Relaxed crystal structures

La5AsSe4 (I4/mmm), relaxed in r2SCAN+rVV10:
{"group": "I4/mmm", "cell": {"a": 4.313, "c": 30.482}, "sites": [["La", "2a", 0, 0, 0], ["La", "4e", 0, 0, 0.2011], ["La", "4e", 0, 0, 0.4011], ["As", "2b", 0, 0, 0.5], ["Se", "4e", 0, 0, 0.1006], ["Se", "4e", 0, 0, 0.3006]]}

MgTa6Se3 (I4/mmm), relaxed in r2SCAN+rVV10:
{"group": "I4/mmm", "cell": {"a": 3.411, "c": 33.18}, "sites": [["Mg", "2a", 0, 0, 0], ["Se", "2b", 0, 0, 0.5], ["Se", "4e", 0, 0, 0.0933], ["Ta", "4e", 0, 0, 0.1786], ["Ta", "4e", 0, 0, 0.2747], ["Ta", "4e", 0, 0, 0.37]]}

MgTa6S3 (I4/mmm), relaxed in r2SCAN+rVV10:
{"group": "I4/mmm", "cell": {"a": 3.34, "c": 31.661}, "sites": [["Mg", "2a", 0, 0, 0], ["S", "2b", 0, 0, 0.5], ["S", "4e", 0, 0, 0.089], ["Ta", "4e", 0, 0, 0.1736], ["Ta", "4e", 0, 0, 0.2764], ["Ta", "4e", 0, 0, 0.3797]]}

Zr5AsSe4 (I4/mmm), relaxed in r2SCAN+rVV10:
{"group": "I4/mmm", "cell": {"a": 3.769, "c": 29.01}, "sites": [["Zr", "2a", 0, 0, 0], ["Zr", "4e", 0, 0, 0.2154], ["Zr", "4e", 0, 0, 0.4138], ["As", "2b", 0, 0, 0.5], ["Se", "4e", 0, 0, 0.1038], ["Se", "4e", 0, 0, 0.3121]]}

Mg2Sc3S5 (I4/mmm), relaxed in r2SCAN+rVV10:
{"group": "I4/mmm", "cell": {"a": 3.662, "c": 26.151}, "sites": [["Sc", "2a", 0, 0, 0], ["Mg", "4e", 0, 0, 0.2012], ["Sc", "4e", 0, 0, 0.4049], ["S", "2b", 0, 0, 0.5], ["S", "4e", 0, 0, 0.1022], ["S", "4e", 0, 0, 0.3001]]}

Na2Zr3As3S2 (I4/mmm), relaxed in r2SCAN+rVV10:
{"group": "I4/mmm", "cell": {"a": 3.866, "c": 27.945}, "sites": [["Zr", "2a", 0, 0, 0], ["Na", "4e", 0, 0, 0.2066], ["Zr", "4e", 0, 0, 0.3945], ["As", "2b", 0, 0, 0.5], ["As", "4e", 0, 0, 0.0979], ["S", "4e", 0, 0, 0.3088]]}

K2Th3As3S2 (I4/mmm), relaxed in r2SCAN+rVV10:
{"group": "I4/mmm", "cell": {"a": 4.277, "c": 30.959}, "sites": [["Th", "2a", 0, 0, 0], ["K", "4e", 0, 0, 0.2072], ["Th", "4e", 0, 0, 0.3959], ["As", "2b", 0, 0, 0.5], ["As", "4e", 0, 0, 0.0956], ["S", "4e", 0, 0, 0.3124]]}

MgSc2Nb4S3 (I4/mmm), relaxed in r2SCAN+rVV10:
{"group": "I4/mmm", "cell": {"a": 3.534, "c": 28.976}, "sites": [["Mg", "2a", 0, 0, 0], ["S", "2b", 0, 0, 0.5], ["S", "4e", 0, 0, 0.0886], ["Nb", "4e", 0, 0, 0.176], ["Nb", "4e", 0, 0, 0.2794], ["Sc", "4e", 0, 0, 0.3949]]}

Na2ScHf2As3S2 (I4/mmm), relaxed in r2SCAN+rVV10:
{"group": "I4/mmm", "cell": {"a": 3.844, "c": 27.799}, "sites": [["Sc", "2a", 0, 0, 0], ["Na", "4e", 0, 0, 0.2063], ["Hf", "4e", 0, 0, 0.3946], ["As", "2b", 0, 0, 0.5], ["As", "4e", 0, 0, 0.0972], ["S", "4e", 0, 0, 0.3093]]}

Na2ScHf2As3S2 (I4/mmm), relaxed in r2SCAN:
{"group": "I4/mmm", "cell": {"a": 3.857, "c": 27.956}, "sites": [["Sc", "2a", 0, 0, 0], ["Na", "4e", 0, 0, 0.206], ["Hf", "4e", 0, 0, 0.3945], ["As", "2b", 0, 0, 0.5], ["As", "4e", 0, 0, 0.0969], ["S", "4e", 0, 0, 0.3097]]}

Ba2Th3As3S2 (I4/mmm), relaxed in r2SCAN+rVV10:
{"group": "I4/mmm", "cell": {"a": 4.312, "c": 30.708}, "sites": [["Th", "2a", 0, 0, 0], ["Ba", "4e", 0, 0, 0.2004], ["Th", "4e", 0, 0, 0.4035], ["As", "2b", 0, 0, 0.5], ["As", "4e", 0, 0, 0.0977], ["S", "4e", 0, 0, 0.3078]]}

Ba2La3As3S2 (I4/mmm), relaxed in r2SCAN+rVV10:
{"group": "I4/mmm", "cell": {"a": 4.415, "c": 31.401}, "sites": [["La", "2a", 0, 0, 0], ["Ba", "4e", 0, 0, 0.1999], ["La", "4e", 0, 0, 0.4018], ["As", "2b", 0, 0, 0.5], ["As", "4e", 0, 0, 0.0972], ["S", "4e", 0, 0, 0.3044]]}

Ta7BS2 (I4/mmm), relaxed in r2SCAN+rVV10:
{"group": "I4/mmm", "cell": {"a": 3.282, "c": 30.731}, "sites": [["Ta", "2a", 0, 0, 0], ["B", "2b", 0, 0, 0.5], ["Ta", "4e", 0, 0, 0.1212], ["S", "4e", 0, 0, 0.2096], ["Ta", "4e", 0, 0, 0.3238], ["Ta", "4e", 0, 0, 0.429]]}
